Relaxed point defects in SrSn2Se5 (Pbam)

Each is one defect in a periodic cell, named by the atoms that it adds and removes. Nearby atoms may have rearranged, and its site needn't be the most stable one. Unless it was free, the lattice is the bulk crystal's, which may come from another functional.

One Se vacancy (Se39Sn16Sr8, charge +2), relaxed in r2SCAN+rVV10:
63
Lattice="10.0131 0 7.84 -10.0131 0 7.84 0 -11.4195 7.84" pbc="T T T"
Se 3.683 -1.271 3.879
Sn 1.235 -1.948 4.03
Se 0 0 5.193
Sn 4.994 -0.01 5.941
Sn -0.013 -5.785 6.015
Se -3.762 -2.373 5.991
Se 1.264 -3.359 6.133
Sr 1.302 -9.424 7.674
Sr -1.194 -2.008 7.838
Se 3.172 -0.677 7.795
Se -6.793 -0.63 7.835
Se 1.854 -6.373 7.854
Se -1.76 -5.145 7.937
Sr -6.179 -3.682 7.853
Sr 3.917 -3.712 7.885
Se -1.028 -8.365 9.604
Se -8.986 -3.054 9.602
Se 1.258 -3.33 9.697
Se -3.732 -2.375 9.694
Sn 4.955 -0.017 9.677
Se 3.686 -9.085 9.753
Sn 0.098 -5.742 9.758
Se 6.326 -2.332 9.755
Se -5.006 -5.71 9.979
Se 5.008 -5.709 10.039
Se -3.685 -10.146 11.719
Sn -6.105 -7.358 11.738
Sn -3.91 -4.063 11.74
Sn 1.1 -1.659 11.73
Se 3.654 -1.255 11.746
Sn 3.925 -7.382 11.785
Se 1.367 -6.925 11.847
Se -8.641 -6.844 11.758
Se -1.373 -4.571 11.76
Se 8.646 -4.491 11.845
Sn 6.087 -4.035 11.788
Sn -1.236 -9.47 11.873
Se -5.008 -5.711 13.501
Se -0.002 -0.001 13.478
Se 5.005 -5.71 13.55
Sn -4.994 -11.408 13.781
Se -6.222 -9.025 13.78
Se 3.761 -9.045 13.829
Se -3.794 -2.395 13.781
Se 8.776 -8.144 13.856
Sn 0.015 -5.628 13.857
Se 1.239 -3.272 13.858
Se -1.265 -8.055 13.973
Sr -1.304 -1.996 15.515
Se -3.174 -10.742 15.636
Se 6.794 -10.789 15.673
Sr 1.192 -9.41 15.675
Sr -3.918 -7.707 15.725
Sr 6.179 -7.736 15.691
Se -1.856 -5.044 15.692
Se 1.76 -6.274 15.778
Sn -4.955 -11.401 17.52
Se 3.731 -9.043 17.531
Se -1.26 -8.089 17.537
Sn -0.101 -5.679 17.596
Se 0.001 -11.418 17.804
Se -3.654 -10.162 19.587
Sn -1.1 -9.76 19.571

One Se vacancy (Se39Sn16Sr8, charge -2), relaxed in r2SCAN+rVV10:
63
Lattice="10.0131 0 7.84 -10.0131 0 7.84 0 -11.4195 7.84" pbc="T T T"
Sn 0.654 -1.575 4.029
Se 3.416 -1.029 3.963
Sn 0.076 -5.637 5.885
Sn 4.95 -0.004 5.942
Se 1.269 -3.305 5.991
Se -3.794 -2.42 6.041
Se -1.82 -5.013 7.7
Sr 1.224 -9.356 7.752
Se 1.871 -6.353 7.768
Sr -6.277 -3.723 7.831
Sr 3.811 -3.708 7.847
Se -6.867 -0.632 7.835
Se 3.275 -0.635 7.935
Sr -1.229 -2.032 7.962
Se -1.167 -8.138 9.547
Sn -0.047 -5.776 9.553
Se -8.844 -3.281 9.553
Se 3.717 -9.005 9.708
Se 1.215 -3.348 9.677
Se -3.879 -2.371 9.728
Se 6.29 -2.421 9.704
Sn -5.134 0.001 9.786
Sn 5.135 -0.005 9.784
Se -5.008 -5.708 9.962
Se 5.001 -5.709 10.022
Se -8.609 -6.917 11.649
Se -1.405 -4.504 11.648
Sn -6.081 -7.365 11.741
Se 1.344 -6.933 11.685
Se 8.665 -4.485 11.685
Sn -3.933 -4.053 11.742
Se -3.409 -10.406 11.802
Sn 3.882 -7.37 11.786
Sn 6.126 -4.053 11.785
Sn 1.091 -1.685 11.773
Se 3.644 -1.261 11.774
Sn -0.648 -9.835 11.874
Se -5.01 -5.708 13.514
Se 5.004 -5.711 13.531
Se -0.001 0.001 13.578
Sn -0.078 -5.78 13.726
Sn -4.949 -11.416 13.78
Se -6.194 -9.034 13.797
Se -1.277 -8.109 13.834
Se 8.863 -8.07 13.806
Se 1.148 -3.347 13.806
Se -3.813 -2.384 13.798
Se 3.791 -9.002 13.881
Se 0.009 -11.416 14.038
Se 1.818 -6.401 15.541
Se -1.871 -5.06 15.609
Sr -1.22 -2.059 15.6
Se 6.867 -10.787 15.676
Sr -3.816 -7.708 15.691
Sr 6.276 -7.694 15.673
Se -3.276 -10.782 15.775
Sr 1.231 -9.381 15.809
Sn 0.046 -5.64 17.396
Se -1.219 -8.068 17.518
Se 3.885 -9.048 17.568
Se -0.001 -11.417 17.896
Se -3.646 -10.158 19.614
Sn -1.094 -9.731 19.614

One Sr vacancy (Se40Sn16Sr7, charge -2), relaxed in r2SCAN+rVV10:
63
Lattice="10.0131 0 7.84 -10.0131 0 7.84 0 -11.4195 7.84" pbc="T T T"
Se 3.633 -1.254 3.944
Sn 1.058 -1.632 3.951
Se 1.217 -3.378 5.949
Se -3.757 -2.384 5.948
Sn -0.016 -5.823 5.982
Sn 5.027 0 5.953
Se 1.783 -6.391 7.834
Se -1.833 -5.108 7.837
Sr -6.167 -3.714 7.837
Sr 3.782 -3.715 7.838
Sr -1.192 -2.048 7.84
Se -6.793 -0.68 7.837
Se 3.223 -0.656 7.837
Se 3.714 -9.052 9.663
Sn -0.012 -5.83 9.688
Se 1.218 -3.38 9.724
Se -8.761 -3.289 9.68
Se -3.758 -2.386 9.728
Se 6.295 -2.364 9.674
Sn 5.028 -0.002 9.719
Se -1.452 -8.028 9.812
Se 5.007 -5.689 9.956
Se 0.148 -11.322 10.051
Se -5.053 -5.706 10.055
Sn 3.931 -7.428 11.694
Se -1.363 -4.484 11.743
Sn 6.117 -4.046 11.726
Sn 1.059 -1.632 11.72
Se 3.635 -1.254 11.73
Se -3.611 -10.209 11.781
Sn -1.05 -9.745 11.772
Sn -6.085 -7.426 11.822
Se -8.638 -6.967 11.755
Se 1.378 -6.966 11.759
Se 8.652 -4.483 11.766
Sn -3.897 -4.048 11.792
Se 4.962 -5.706 13.46
Se -0.023 -11.417 13.599
Se -5.008 -5.689 13.562
Se 8.554 -8.022 13.695
Sn -5.036 -11.41 13.806
Se 3.768 -9.052 13.803
Sn 0.02 -5.675 13.798
Se 1.25 -3.288 13.833
Se -3.718 -2.363 13.84
Se -6.3 -9.052 13.852
Se -1.205 -8.089 13.86
Se -3.204 -10.798 15.678
Se 6.816 -10.727 15.676
Sr 1.208 -9.421 15.677
Sr -3.836 -7.729 15.677
Sr 6.129 -7.678 15.679
Se 1.824 -6.353 15.675
Se -1.761 -4.994 15.676
Sr -1.082 -1.862 15.676
Sn -5.038 -11.412 17.549
Se -1.203 -8.089 17.492
Se 3.767 -9.053 17.554
Sn 0.023 -5.676 17.551
Se -0.022 -11.416 17.756
Se -3.611 -10.21 19.572
Sn -1.05 -9.745 19.584
Se 0.154 -11.321 21.302

One Sr vacancy (Se40Sn16Sr7, charge -1, atomic moments summing to 0.7 μB), relaxed in r2SCAN+rVV10:
63
Lattice="10.0131 0 7.84 -10.0131 0 7.84 0 -11.4195 7.84" pbc="T T T"
Sn 1.076 -1.625 3.947
Se 3.648 -1.263 3.943
Se -0.02 -0.017 5.758
Se -3.754 -2.378 5.947
Sn 0.006 -5.793 5.989
Se 1.235 -3.371 5.955
Sn 5.032 -0.002 5.958
Se 1.784 -6.427 7.835
Se -1.828 -5.109 7.836
Sr -6.168 -3.701 7.837
Sr 3.798 -3.722 7.838
Sr -1.195 -2.056 7.838
Se -6.818 -0.679 7.838
Se 3.23 -0.662 7.838
Se 3.704 -9.056 9.665
Sn 0.007 -5.792 9.68
Se 1.235 -3.37 9.718
Se -8.789 -3.272 9.673
Se -3.754 -2.38 9.728
Se 6.308 -2.361 9.68
Sn -5.05 0.001 9.698
Sn 5.034 -0.004 9.715
Se -1.463 -8.02 9.813
Se -0.019 -0.016 9.916
Se 0.19 -11.291 10.033
Se 5.018 -5.692 9.958
Se -5.065 -5.698 10.055
Sn 3.924 -7.413 11.69
Se -1.367 -4.503 11.738
Sn 6.114 -4.045 11.73
Sn 1.077 -1.625 11.726
Se 3.649 -1.263 11.731
Se -3.616 -10.195 11.782
Sn -1.052 -9.8 11.768
Sn -6.089 -7.415 11.827
Se -8.647 -6.96 11.759
Se 1.366 -6.958 11.753
Se 8.648 -4.501 11.773
Sn -3.901 -4.046 11.787
Se 4.948 -5.698 13.461
Se -4.997 -5.692 13.56
Se 8.544 -8.017 13.695
Sn -5.05 -11.417 13.817
Se 3.762 -9.059 13.79
Se -1.221 -8.096 13.832
Sn 0.022 -5.675 13.799
Se 1.223 -3.273 13.841
Se -3.706 -2.361 13.835
Se -6.311 -9.056 13.851
Se -3.205 -10.797 15.677
Se 6.827 -10.708 15.676
Sr 1.228 -9.43 15.677
Sr -3.849 -7.738 15.678
Sr 6.088 -7.67 15.678
Se 1.824 -6.354 15.675
Se -1.761 -5.015 15.676
Sr -1.095 -1.851 15.676
Se -1.22 -8.095 17.52
Se 3.762 -9.06 17.566
Sn 0.024 -5.676 17.552
Se -3.617 -10.195 19.572
Sn -1.053 -9.801 19.585
Se 0.191 -11.29 21.32

One Sn vacancy (Se40Sn15Sr8, charge -4), relaxed in r2SCAN+rVV10:
63
Lattice="10.0131 0 7.84 -10.0131 0 7.84 0 -11.4195 7.84" pbc="T T T"
Se -0.043 -0.055 2.152
Sn 1.069 -1.702 3.914
Se 3.562 -1.187 3.919
Se -0.038 -0.055 5.682
Se -3.778 -2.424 5.903
Sn -0.013 -5.74 5.994
Se 1.204 -3.345 5.99
Sn -4.967 -0.048 5.959
Se -6.831 -0.746 7.75
Se 1.835 -6.374 7.81
Sr -6.126 -3.745 7.799
Sr -1.289 -2.016 7.844
Sr 1.292 -9.474 7.872
Se -1.734 -5.112 7.933
Sr 3.888 -3.744 7.874
Se 3.182 -0.745 7.924
Se 1.189 -3.227 9.595
Se 3.754 -8.97 9.684
Se -1.136 -8.102 9.719
Se -8.806 -3.345 9.682
Se -3.852 -2.276 9.721
Sn 5.045 -0.047 9.714
Sn 0.158 -5.724 9.835
Se 6.236 -2.422 9.773
Se 4.894 -5.76 9.911
Se -4.964 -5.7 10.004
Se -0.039 -0.016 9.999
Se -3.599 -10.162 11.756
Sn -1.063 -9.757 11.759
Sn -6.07 -7.382 11.758
Se -8.605 -6.912 11.759
Se 1.745 -6.471 11.758
Se 8.554 -4.616 11.76
Se -1.404 -4.429 11.756
Sn 5.941 -4.33 11.758
Sn -3.921 -3.972 11.758
Sn 1.071 -1.691 11.755
Se 3.604 -1.192 11.757
Se -4.961 -5.704 13.512
Se -0.037 -0.017 13.516
Se 4.899 -5.762 13.607
Sn 0.155 -5.722 13.677
Se -6.183 -9.035 13.82
Se 3.756 -8.966 13.839
Se -1.138 -8.102 13.8
Se -3.852 -2.276 13.793
Sn 4.865 -11.256 13.856
Se 8.831 -8.152 13.862
Se 1.189 -3.227 13.916
Sr 1.291 -9.474 15.646
Sr 6.171 -7.7 15.603
Se -1.734 -5.113 15.583
Se -3.192 -10.77 15.68
Se 6.824 -10.77 15.675
Se 1.83 -6.374 15.706
Sr -1.289 -2.018 15.669
Sr -3.847 -7.702 15.758
Sn -5.153 -11.261 17.5
Se 3.832 -9.03 17.535
Se -1.182 -8.15 17.495
Sn -0.014 -5.739 17.525
Se -3.724 -10.073 19.598
Sn -1.19 -9.803 19.599

One Sn vacancy (Se40Sn15Sr8, charge -2), relaxed in r2SCAN+rVV10:
63
Lattice="10.0131 0 7.84 -10.0131 0 7.84 0 -11.4195 7.84" pbc="T T T"
Se 0.064 -0.045 2.193
Sn 1.113 -1.59 4.017
Se 3.687 -1.247 3.953
Se -3.835 -2.39 5.948
Sn -5.041 -0.023 5.915
Sn 5.087 -0.04 5.964
Se 1.138 -3.178 6.125
Sn -0.026 -5.666 6.264
Se -2.002 -4.983 7.719
Se 1.917 -6.244 7.833
Sr 3.835 -3.768 7.767
Sr -1.345 -1.916 7.766
Se -6.813 -0.657 7.834
Se 3.234 -0.717 7.843
Sr 1.228 -9.273 7.873
Sr -6.143 -3.746 7.863
Se -1.173 -8.211 9.564
Se 3.782 -9.024 9.742
Se -3.791 -2.376 9.67
Se 6.254 -2.417 9.692
Sn 5.021 -0.026 9.711
Se -8.671 -3.329 9.788
Se -4.898 -5.742 9.978
Se 4.935 -5.693 9.998
Se -0.061 -3.418 10.318
Se -1.297 -5.056 11.437
Sn -1.083 -9.65 11.649
Se -3.624 -10.277 11.741
Sn -6.118 -7.329 11.72
Se 1.343 -6.939 11.679
Sn 6.156 -4.122 11.738
Sn -3.744 -4.037 11.73
Se 3.547 -1.385 11.683
Sn 3.817 -7.368 11.827
Se -8.629 -6.847 11.816
Se 8.688 -4.548 11.778
Sn 0.992 -1.619 11.929
Se 0 -11.221 13.524
Se 5.03 -5.752 13.518
Se -4.994 -5.625 13.461
Se -1.53 -7.837 13.565
Se -6.253 -9.049 13.755
Se 8.824 -8.109 13.768
Sn 0.221 -5.783 13.789
Se -3.585 -2.378 13.781
Se 3.885 -9.079 13.86
Se 1.237 -3.317 13.965
Se -3.242 -10.716 15.639
Se -1.675 -5.075 15.627
Se 6.848 -10.792 15.687
Sr 1.29 -9.414 15.658
Sr -3.869 -7.651 15.676
Sr 6.305 -7.699 15.682
Se 1.915 -6.41 15.721
Sr -1.115 -2.011 15.776
Se -1.206 -8.066 17.427
Sn -4.994 -11.39 17.546
Se 3.807 -9.048 17.526
Sn 0.078 -5.69 17.576
Se 0.179 -11.355 17.786
Sn -1.031 -9.703 19.485
Se -3.563 -10.216 19.566
Se -0.058 -11.356 21.386

One Sn vacancy (Se40Sn15Sr8, charge -3, atomic moments summing to 0.6 μB), loosely relaxed in r2SCAN+rVV10:
63
Lattice="10.0131 0 7.84 -10.0131 0 7.84 0 -11.4195 7.84" pbc="T T T"
Se -0.047 -0.059 2.158
Sn 1.074 -1.703 3.915
Se 3.569 -1.125 3.917
Se -0.045 -0.059 5.676
Se -3.797 -2.423 5.902
Sn 0.013 -5.712 5.994
Se 1.26 -3.334 5.993
Sn -4.99 -0.043 5.965
Se 1.842 -6.382 7.833
Sr -6.122 -3.763 7.773
Sr -1.287 -2.022 7.831
Se -6.835 -0.733 7.77
Sr 1.214 -9.477 7.851
Se -1.734 -5.103 7.925
Sr 3.891 -3.761 7.903
Se 3.178 -0.731 7.908
Se 3.787 -8.963 9.583
Se 1.199 -3.238 9.628
Se -1.152 -8.119 9.714
Se -8.753 -3.337 9.682
Se -3.86 -2.3 9.718
Sn 5.023 -0.04 9.714
Sn 0.142 -5.729 9.835
Se 6.216 -2.422 9.776
Se 4.943 -5.804 9.937
Se -4.962 -5.713 10
Se -0.086 -0.025 9.996
Se -3.639 -10.15 11.76
Sn -1.094 -9.769 11.758
Sn -6.062 -7.387 11.757
Se -8.595 -6.903 11.758
Se 1.724 -6.493 11.758
Se 8.606 -4.555 11.757
Se -1.41 -4.429 11.757
Sn 5.984 -4.337 11.758
Sn -3.925 -3.986 11.759
Sn 1.034 -1.686 11.758
Se 3.563 -1.133 11.759
Se -4.965 -5.714 13.515
Se -0.087 -0.025 13.519
Se 4.942 -5.803 13.577
Sn 0.143 -5.726 13.68
Se -1.152 -8.117 13.801
Se 8.836 -8.122 13.83
Se -3.86 -2.297 13.797
Sn 4.892 -11.29 13.853
Se -6.203 -9.02 13.855
Se 3.786 -8.962 13.93
Se 1.199 -3.236 13.889
Sr 6.23 -7.695 15.634
Se -1.735 -5.102 15.591
Se -3.191 -10.783 15.673
Se 6.82 -10.782 15.684
Sr 1.215 -9.477 15.663
Sr -3.783 -7.696 15.72
Se 1.842 -6.381 15.682
Sr -1.289 -2.022 15.685
Sn -5.119 -11.292 17.504
Se 3.811 -9.018 17.5
Se -1.178 -8.125 17.524
Sn 0.012 -5.716 17.523
Se -3.743 -10.062 19.598
Sn -1.196 -9.797 19.597

One Sn vacancy (Se40Sn15Sr8, charge -1, atomic moments summing to 0.6 μB), loosely relaxed in r2SCAN+rVV10:
63
Lattice="10.0131 0 7.84 -10.0131 0 7.84 0 -11.4195 7.84" pbc="T T T"
Se 3.676 -1.257 3.941
Sn 1.103 -1.566 4.011
Sn -5.01 -0.032 5.927
Se -3.804 -2.425 5.968
Sn 5.072 -0.043 5.957
Se 1.145 -3.194 6.114
Sn 0.081 -5.71 6.162
Sr 1.246 -9.277 7.835
Se 1.945 -6.257 7.829
Se -1.882 -5.121 7.777
Sr 3.846 -3.757 7.769
Sr -1.313 -1.923 7.806
Se -6.801 -0.65 7.827
Se 3.224 -0.707 7.836
Sr -6.165 -3.736 7.889
Se -1.213 -8.161 9.524
Se 3.776 -9.022 9.732
Se -3.79 -2.371 9.672
Se 6.254 -2.41 9.701
Sn 5.003 -0.024 9.714
Se -8.732 -3.285 9.79
Se 0.099 -11.375 9.997
Se -4.875 -5.746 9.975
Se 4.935 -5.701 10.004
Se -0.026 -3.441 10.345
Se -1.315 -5.027 11.466
Sn -1.088 -9.625 11.647
Se -3.623 -10.27 11.739
Sn -6.081 -7.339 11.716
Se 1.34 -6.922 11.665
Sn 6.131 -4.116 11.736
Sn -3.762 -4.013 11.731
Se 3.569 -1.392 11.698
Sn 3.813 -7.372 11.819
Se -8.608 -6.848 11.779
Se 8.668 -4.54 11.8
Sn 1.008 -1.604 11.944
Se -0.049 -11.263 13.505
Se 4.99 -5.725 13.526
Se -4.976 -5.628 13.462
Se -1.435 -7.905 13.646
Se 8.815 -8.1 13.745
Se -6.233 -9.052 13.751
Se 3.847 -9.092 13.837
Sn 0.234 -5.764 13.791
Se -3.609 -2.37 13.792
Se 1.232 -3.297 13.976
Sr 1.242 -9.403 15.631
Sr 6.235 -7.735 15.64
Se -1.697 -5.07 15.615
Se 6.832 -10.8 15.691
Se -3.228 -10.726 15.65
Sr -3.87 -7.66 15.682
Se 1.899 -6.39 15.746
Sr -1.134 -1.989 15.782
Se -1.214 -8.07 17.44
Se 3.778 -9.056 17.524
Sn -4.999 -11.381 17.552
Sn 0.029 -5.678 17.572
Se 0.196 -11.351 17.798
Sn -1.038 -9.716 19.492
Se -3.575 -10.211 19.574
Se -0.071 -11.361 21.397

One interstitial Se atom (Se41Sn16Sr8, charge -2), relaxed in r2SCAN+rVV10:
65
Lattice="10.0131 0 7.84 -10.0131 0 7.84 0 -11.4195 7.84" pbc="T T T"
Se -0.273 -0.166 2.12
Sn 0.985 -1.71 3.905
Se 3.426 -0.784 3.875
Se -0.225 -0.137 5.669
Sn 0.082 -5.706 5.939
Se -3.86 -2.364 5.925
Se 1.299 -3.319 6.01
Se -1.807 -5.069 7.77
Sr -6.154 -3.796 7.798
Sr -1.282 -2.054 7.831
Se -6.835 -0.782 7.805
Se 1.768 -6.414 7.882
Sr 3.861 -3.813 7.875
Se 3.154 -0.784 7.87
Sr 1.14 -9.49 8.013
Se -8.736 -3.31 9.639
Se -1.428 -8.033 9.691
Sn -0.095 -5.722 9.685
Se 1.211 -3.343 9.667
Se -3.869 -2.383 9.72
Se 6.154 -2.357 9.716
Se 5.229 -5.747 9.908
Se -4.979 -5.735 9.952
Se -0.162 -0.066 10.012
Se 1.455 -9.003 11.31
Sn -1.06 -9.709 11.728
Sn 4.396 -7.687 11.708
Se 1.619 -6.688 11.687
Sn 6.115 -4.074 11.739
Sn 1.023 -1.689 11.741
Se 3.512 -1.005 11.742
Se -3.696 -10.074 11.765
Sn -5.941 -7.54 11.753
Se -8.499 -6.791 11.763
Se -1.427 -4.462 11.778
Se 8.673 -4.439 11.759
Sn -3.982 -4.092 11.752
Se 5.109 -5.725 13.53
Se -0.052 -0.03 13.529
Se -4.934 -5.753 13.559
Sn -5.057 -11.369 13.809
Se 8.859 -8.111 13.85
Sn -0.061 -5.745 13.836
Se 1.28 -3.401 13.755
Se -3.922 -2.358 13.756
Sn 4.881 -11.373 13.866
Se -1.148 -8.157 13.881
Se -6.226 -8.979 14.026
Se 3.833 -8.961 14.096
Se -3.151 -10.828 15.631
Sr 1.151 -9.569 15.645
Sr -3.647 -7.687 15.606
Sr 6.221 -7.672 15.641
Sr -1.302 -2.046 15.594
Se 6.8 -10.801 15.651
Se 1.794 -6.425 15.65
Se -1.778 -5.069 15.718
Se -5.991 -8.964 17.117
Se 3.772 -8.986 17.328
Sn -5.037 -11.4 17.445
Sn 4.958 -11.36 17.525
Se -1.128 -8.121 17.537
Sn 0.087 -5.707 17.585
Se -3.693 -10.105 19.603
Sn -1.122 -9.736 19.626

One interstitial Se atom (Se41Sn16Sr8, charge -1, atomic moments summing to 0.7 μB), relaxed in r2SCAN+rVV10:
65
Lattice="10.0131 0 7.84 -10.0131 0 7.84 0 -11.4195 7.84" pbc="T T T"
Se -0.234 -0.146 2.113
Sn 1 -1.682 3.907
Se 3.526 -1.009 3.881
Se -0.194 -0.117 5.678
Se -3.825 -2.377 5.938
Sn 0.047 -5.697 5.968
Se 1.304 -3.331 5.99
Se -1.827 -5.056 7.794
Sr -6.176 -3.757 7.79
Sr -1.237 -2.042 7.828
Se -6.833 -0.723 7.805
Se 1.773 -6.398 7.875
Sr 3.848 -3.782 7.875
Se 3.171 -0.732 7.872
Sr 1.131 -9.453 7.994
Se 4.029 -8.962 9.387
Se -1.466 -8.021 9.703
Sn -0.097 -5.727 9.687
Se -8.738 -3.317 9.655
Se 1.207 -3.346 9.672
Se -3.812 -2.374 9.705
Se 6.21 -2.365 9.694
Se 5.219 -5.747 9.929
Se -5.047 -5.705 9.98
Se -0.142 -0.037 10.012
Se 1.418 -9.038 11.248
Sn -1.062 -9.709 11.731
Sn 4.389 -7.616 11.717
Se 1.648 -6.737 11.688
Sn -3.963 -4.062 11.743
Sn 6.139 -4.052 11.734
Sn 1.035 -1.672 11.729
Se 3.57 -1.164 11.736
Se -3.67 -10.123 11.766
Sn -6.049 -7.441 11.762
Se -8.588 -6.893 11.774
Se -1.415 -4.48 11.78
Se 8.686 -4.44 11.768
Se -4.967 -5.745 13.528
Se 5.11 -5.722 13.514
Se 1.269 -3.4 13.745
Sn -5.045 -11.397 13.778
Sn 4.914 -11.39 13.844
Sn -0.075 -5.741 13.85
Se -3.862 -2.365 13.769
Se -6.277 -9.027 13.89
Se -1.154 -8.152 13.885
Se 8.805 -8.088 13.858
Se 3.811 -8.994 13.981
Se -3.174 -10.818 15.624
Sr -3.683 -7.697 15.58
Sr -1.242 -2.03 15.585
Se 6.79 -10.783 15.659
Sr 1.154 -9.532 15.659
Sr 6.162 -7.678 15.673
Se 1.789 -6.396 15.659
Se -1.796 -5.052 15.715
Sn -5.026 -11.409 17.468
Se 3.741 -9.027 17.468
Se -1.17 -8.098 17.537
Sn 4.985 -11.393 17.553
Sn 0.062 -5.694 17.579
Se -3.677 -10.104 19.606
Sn -1.107 -9.711 19.63
Se -0.012 -11.415 21.357

One interstitial Sr atom (Se40Sn16Sr9, charge +2), loosely relaxed in r2SCAN+rVV10:
65
Lattice="10.0131 0 7.84 -10.0131 0 7.84 0 -11.4195 7.84" pbc="T T T"
Se -0.145 -0.123 2.179
Sn 0.871 -1.964 3.918
Se 3.392 -0.936 3.919
Se -0.144 -0.119 5.661
Sn 0.053 -5.719 5.99
Se -3.781 -2.314 5.96
Sn -5.146 -0.004 5.999
Se 1.32 -3.37 6.063
Sr 1.138 -9.487 7.681
Sr -6.109 -3.767 7.794
Se 3.135 -0.688 7.79
Se 1.829 -6.409 7.855
Se -1.77 -5.115 7.871
Sr 3.905 -3.762 7.884
Sr -1.255 -2.048 7.893
Se -6.877 -0.69 7.893
Se 3.797 -8.95 9.633
Se -8.689 -3.375 9.619
Se 1.251 -3.283 9.646
Se -0.96 -8.212 9.746
Sn 0.068 -5.684 9.711
Se -3.849 -2.394 9.735
Se 6.231 -2.31 9.723
Sn -5.029 -0.003 9.712
Sn 4.867 -0.001 9.683
Se -4.951 -5.758 10.001
Se 5.302 -5.726 9.967
Se -0.122 -0.059 10.02
Se -3.871 -10.089 11.761
Sn -1.41 -9.917 11.759
Sr 1.777 -9.686 11.758
Sn -6.108 -7.361 11.759
Sn 4.195 -7.237 11.754
Se -8.641 -6.92 11.759
Se 1.686 -6.554 11.761
Se -1.335 -4.478 11.758
Se 8.751 -4.353 11.761
Sn -3.898 -4.081 11.763
Sn 6.204 -3.959 11.76
Sn 1.017 -1.705 11.762
Se 3.56 -1.222 11.76
Se -4.954 -5.759 13.521
Se 5.304 -5.731 13.546
Se -0.128 -0.063 13.503
Sn 4.979 -11.416 13.808
Se -6.289 -9.012 13.845
Se -0.966 -8.212 13.773
Se 8.77 -8.085 13.803
Sn 0.049 -5.681 13.81
Se -3.85 -2.389 13.786
Se 3.794 -8.947 13.884
Se 1.248 -3.287 13.876
Sr -3.682 -7.749 15.556
Sr -1.259 -2.048 15.63
Se -3.254 -10.805 15.659
Se 6.757 -10.805 15.699
Se 1.819 -6.407 15.661
Se -1.781 -5.111 15.651
Sr 1.135 -9.485 15.835
Sr 6.334 -7.747 15.803
Se 3.723 -9.01 17.513
Sn 0.047 -5.719 17.53
Se -1.246 -8.084 17.557
Se -3.715 -10.13 19.6
Sn -1.146 -9.77 19.602

One interstitial Sr atom (Se40Sn16Sr9, charge +1, atomic moments summing to 0.7 μB), relaxed in r2SCAN+rVV10:
65
Lattice="10.0131 0 7.84 -10.0131 0 7.84 0 -11.4195 7.84" pbc="T T T"
Se -0.163 -0.116 2.167
Sn 0.865 -1.983 3.92
Se 3.319 -0.787 3.919
Se -0.164 -0.118 5.674
Sn 0.083 -5.706 6.023
Se -3.824 -2.326 5.953
Sn -5.192 -0.012 6.003
Se 1.325 -3.356 6.111
Sr 1.122 -9.53 7.687
Sr -6.104 -3.812 7.786
Se 3.109 -0.735 7.795
Se 1.859 -6.456 7.854
Se -1.774 -5.124 7.88
Sr 3.908 -3.812 7.897
Sr -1.307 -2.055 7.879
Se -6.903 -0.734 7.885
Se 3.769 -8.946 9.595
Se -8.689 -3.357 9.569
Se 1.23 -3.249 9.597
Sn 0.103 -5.674 9.706
Se -3.903 -2.392 9.744
Se 6.192 -2.327 9.728
Sn 4.823 -0.012 9.675
Se -0.876 -8.219 9.816
Se -4.907 -5.785 9.997
Se 5.386 -5.757 9.957
Se -0.186 -0.081 10.017
Se -3.909 -10.073 11.76
Sn -1.451 -9.998 11.76
Sr 1.683 -9.494 11.76
Sn -6.085 -7.383 11.758
Sn 4.306 -7.312 11.76
Se -8.599 -6.828 11.76
Se 1.815 -6.346 11.759
Se -1.325 -4.47 11.761
Se 8.779 -4.344 11.759
Sn -3.887 -4.086 11.762
Sn 6.227 -3.981 11.761
Sn 0.965 -1.735 11.76
Se 3.506 -1.173 11.759
Se -4.91 -5.785 13.524
Se -0.185 -0.081 13.504
Se 5.383 -5.758 13.564
Se -0.873 -8.219 13.703
Sn 4.931 -11.407 13.812
Se 8.823 -8.085 13.802
Sn 0.111 -5.676 13.813
Se -3.901 -2.394 13.78
Se -6.305 -9.007 13.869
Se 3.77 -8.948 13.924
Se 1.233 -3.249 13.923
Sr -3.624 -7.768 15.547
Se -1.77 -5.125 15.637
Sr -1.305 -2.056 15.643
Se -3.282 -10.827 15.653
Se 6.732 -10.827 15.705
Se 1.864 -6.458 15.666
Sr 1.122 -9.532 15.832
Sr 6.388 -7.768 15.812
Sn -5.083 -11.403 17.547
Se 3.708 -9.007 17.489
Sn 0.084 -5.709 17.494
Se -1.19 -8.086 17.557
Se -3.735 -10.077 19.601
Sn -1.165 -9.768 19.601
